Relaxed structures: Cmcm V2B3(010) on R3m NiS(10-11)

6 cells of V2B3(010) on 2 of NiS(10-11), with [001] along [10-1-2]; the film is strained by +4.5% and −1.5% in the plane and −0.5% along its normal. The learned potential PET-MAD placed the film on the substrate, for up to three pairs of terminations. DFT then relaxed up to 6 Å on each side of the interface, with the rest of the substrate held and the rest of the film rigid, and the same atoms of each slab alone.

The interface (72 B, 24 Ni, 24 S and 48 V atoms), relaxed in r2SCAN+rVV10:
168
Lattice="-3.0741 4.9771 0 -8.0582 -4.9771 0 0 0 43.2" pbc="T T F"
S -7.358 -2.829 7.371
S -7.809 0.332 7.369
S -2.243 0.332 7.369
S -4.866 2.148 7.371
Ni -8.625 -1.415 8.349
Ni -3.059 -1.415 8.349
Ni -5.434 -2.879 8.35
Ni -2.942 2.098 8.35
Ni -6.245 1.089 8.796
Ni -0.678 1.089 8.796
S -5.062 -0.826 9.129
S -2.571 4.151 9.129
S -7.9 -2.315 10.295
S -8.023 1.047 10.296
S -2.457 1.047 10.296
S -5.408 2.662 10.295
Ni -5.803 -1.976 10.986
Ni -9.265 -0.677 10.984
Ni -3.699 -0.677 10.984
Ni -3.311 3.002 10.986
Ni -6.773 1.95 11.884
Ni -1.207 1.95 11.884
S -5.598 0.052 12.151
S -0.032 0.052 12.151
S -8.429 -1.319 13.14
S -3.105 1.966 13.138
S -5.546 -2.978 13.342
S -2.913 -1.382 13.381
Ni -6.37 -1.005 13.893
Ni -4.294 0.259 13.872
Ni -9.8 0.204 13.955
Ni -3.867 3.85 13.971
Ni -1.715 2.757 14.698
Ni -4.25 -2.162 15.029
S -6.099 0.909 15.014
S -0.546 0.829 15.057
S -8.89 -0.496 15.97
S -3.586 2.675 16.027
Ni -4.502 0.793 16.434
Ni -6.827 -0.441 16.528
S -5.932 -2.42 16.702
S -3.259 -0.901 16.905
Ni -1.173 -0.443 16.948
Ni -7.168 -4.121 16.997
Ni -10.072 -1.659 17.342
S -0.969 1.508 17.802
Ni -5.078 -1.059 18.12
S -6.516 1.12 18.204
V -5.613 -3.243 19.407
V -2.939 -1.6 19.394
V -7.177 -0.746 19.522
V -0.231 0.053 19.464
V -4.49 0.918 19.517
V -1.792 2.55 19.615
B -5.045 -1.177 20.116
B -9.285 -0.348 20.083
B -3.895 2.982 20.086
B -7.701 -2.812 20.166
B -2.396 0.466 20.154
B -6.59 1.31 20.236
B -6.948 -4.076 21.014
B -4.289 -2.402 21.029
B -8.497 -1.571 21.05
B -1.606 -0.774 21.01
B -5.809 0.056 21.056
B -3.16 1.724 21.054
V -6.389 -2.008 21.913
V -3.702 -0.347 21.911
V -7.934 0.492 21.919
V -1.024 1.306 21.92
V -5.25 2.147 21.919
V -2.564 3.812 21.93
B -6.965 -4.077 22.76
B -4.285 -2.415 22.765
B -8.505 -1.585 22.774
B -1.6 -0.763 22.759
B -5.818 0.067 22.776
B -3.139 1.728 22.775
B -7.734 -2.834 23.627
B -5.05 -1.175 23.633
B -9.274 -0.341 23.63
B -2.367 0.48 23.628
B -6.591 1.316 23.63
B -3.907 2.975 23.63
V -5.627 -3.248 24.482
V -2.941 -1.589 24.482
V -7.164 -0.76 24.482
V -0.254 0.07 24.482
V -4.478 0.899 24.482
V -1.792 2.558 24.482
B -7.739 -2.833 25.347
B -5.053 -1.174 25.347
B -9.276 -0.345 25.347
B -2.366 0.485 25.347
B -6.59 1.314 25.347
B -3.904 2.973 25.347
B -6.97 -4.078 26.294
B -4.284 -2.419 26.294
B -8.507 -1.589 26.294
B -1.598 -0.76 26.294
B -5.821 0.07 26.294
B -3.135 1.729 26.294
V -6.395 -2.004 26.921
V -3.709 -0.345 26.921
V -7.932 0.485 26.921
V -1.023 1.314 26.921
V -5.246 2.144 26.921
V -2.56 3.803 26.921
V -6.971 -4.078 28.587
V -4.285 -2.419 28.587
V -8.508 -1.589 28.587
V -1.599 -0.76 28.587
V -5.822 0.069 28.587
V -3.136 1.729 28.587
B -6.397 -2.005 29.214
B -3.711 -0.346 29.214
B -7.934 0.483 29.214
B -1.025 1.313 29.214
B -5.248 2.142 29.214
B -2.562 3.801 29.214
B -5.627 -3.249 30.162
B -2.941 -1.59 30.162
B -7.164 -0.76 30.162
B -0.255 0.069 30.162
B -4.478 0.899 30.162
B -1.792 2.558 30.162
V -7.739 -2.834 31.027
V -5.053 -1.175 31.027
V -9.276 -0.345 31.027
V -2.367 0.484 31.027
V -6.59 1.314 31.027
V -3.904 2.973 31.027
B -5.628 -3.248 31.879
B -2.942 -1.589 31.879
B -7.165 -0.76 31.879
B -0.256 0.07 31.879
B -4.479 0.899 31.879
B -1.793 2.559 31.879
B -6.396 -2.004 32.739
B -3.71 -0.345 32.739
B -7.933 0.485 32.739
B -1.024 1.314 32.739
B -5.247 2.144 32.739
B -2.561 3.803 32.739
V -6.97 -4.078 33.558
V -4.284 -2.419 33.558
V -8.507 -1.589 33.558
V -1.598 -0.76 33.558
V -5.821 0.07 33.558
V -3.135 1.729 33.558
B -6.397 -2.005 34.46
B -3.711 -0.345 34.46
B -7.934 0.484 34.46
B -1.024 1.314 34.46
B -5.248 2.143 34.46
B -2.562 3.802 34.46
B -5.629 -3.252 35.436
B -2.943 -1.593 35.436
B -7.166 -0.763 35.436
B -0.257 0.066 35.436
B -4.48 0.896 35.436
B -1.794 2.555 35.436
V -7.741 -2.835 35.906
V -5.055 -1.176 35.906
V -9.278 -0.347 35.906
V -2.369 0.483 35.906
V -6.592 1.312 35.906
V -3.906 2.971 35.906

The strained slab of Cmcm V2B3(010) alone (72 B and 48 V atoms), relaxed in r2SCAN+rVV10:
120
Lattice="-3.0741 4.9771 0 -8.0582 -4.9771 0 0 0 30.24" pbc="T T F"
V -5.641 -3.258 6.927
V -2.955 -1.599 6.927
V -7.178 -0.769 6.927
V -0.269 0.06 6.927
V -4.492 0.89 6.927
V -1.806 2.549 6.927
B -7.753 -2.843 7.437
B -5.067 -1.184 7.437
B -9.29 -0.355 7.437
B -2.38 0.475 7.437
B -6.604 1.304 7.437
B -3.918 2.963 7.437
B -6.984 -4.088 8.388
B -4.298 -2.429 8.388
B -8.521 -1.599 8.388
B -1.612 -0.77 8.388
B -5.835 0.06 8.388
B -3.149 1.719 8.388
V -6.409 -2.014 9.303
V -3.723 -0.355 9.303
V -7.946 0.475 9.303
V -1.037 1.304 9.303
V -5.261 2.134 9.303
V -2.574 3.793 9.303
B -6.984 -4.088 10.13
B -4.298 -2.429 10.13
B -8.521 -1.599 10.13
B -1.612 -0.769 10.13
B -5.835 0.06 10.13
B -3.149 1.719 10.13
B -7.753 -2.843 10.993
B -5.067 -1.184 10.993
B -9.29 -0.355 10.993
B -2.38 0.475 10.993
B -6.604 1.304 10.993
B -3.918 2.963 10.993
V -5.641 -3.258 11.845
V -2.955 -1.599 11.845
V -7.178 -0.77 11.845
V -0.269 0.06 11.845
V -4.492 0.889 11.845
V -1.806 2.549 11.845
B -7.753 -2.843 12.71
B -5.067 -1.184 12.71
B -9.29 -0.355 12.71
B -2.381 0.475 12.71
B -6.604 1.305 12.71
B -3.918 2.964 12.71
B -6.984 -4.088 13.657
B -4.298 -2.429 13.657
B -8.521 -1.599 13.657
B -1.612 -0.77 13.657
B -5.835 0.06 13.657
B -3.149 1.719 13.657
V -6.41 -2.014 14.284
V -3.724 -0.355 14.284
V -7.947 0.475 14.284
V -1.038 1.304 14.284
V -5.261 2.134 14.284
V -2.575 3.793 14.284
V -6.986 -4.088 15.95
V -4.3 -2.429 15.95
V -8.523 -1.599 15.95
V -1.614 -0.77 15.95
V -5.837 0.06 15.95
V -3.151 1.719 15.95
B -6.411 -2.015 16.577
B -3.725 -0.356 16.577
B -7.948 0.474 16.577
B -1.039 1.303 16.577
B -5.262 2.133 16.577
B -2.576 3.792 16.577
B -5.641 -3.258 17.525
B -2.955 -1.599 17.525
B -7.178 -0.77 17.525
B -0.269 0.06 17.525
B -4.492 0.889 17.525
B -1.806 2.548 17.525
V -7.753 -2.844 18.39
V -5.067 -1.185 18.39
V -9.29 -0.355 18.39
V -2.381 0.474 18.39
V -6.604 1.304 18.39
V -3.918 2.963 18.39
B -5.642 -3.258 19.242
B -2.956 -1.599 19.242
B -7.179 -0.769 19.242
B -0.27 0.06 19.242
B -4.493 0.89 19.242
B -1.807 2.549 19.242
B -6.411 -2.014 20.102
B -3.725 -0.355 20.102
B -7.948 0.475 20.102
B -1.038 1.304 20.102
B -5.262 2.134 20.102
B -2.575 3.793 20.102
V -6.984 -4.088 20.921
V -4.298 -2.429 20.921
V -8.521 -1.599 20.921
V -1.612 -0.77 20.921
V -5.835 0.06 20.921
V -3.149 1.719 20.921
B -6.411 -2.014 21.823
B -3.725 -0.355 21.823
B -7.948 0.474 21.823
B -1.039 1.304 21.823
B -5.262 2.133 21.823
B -2.576 3.792 21.823
B -5.644 -3.262 22.799
B -2.958 -1.602 22.799
B -7.181 -0.773 22.799
B -0.272 0.057 22.799
B -4.495 0.886 22.799
B -1.809 2.545 22.799
V -7.755 -2.845 23.269
V -5.069 -1.186 23.269
V -9.292 -0.357 23.269
V -2.383 0.473 23.269
V -6.606 1.302 23.269
V -3.92 2.962 23.269
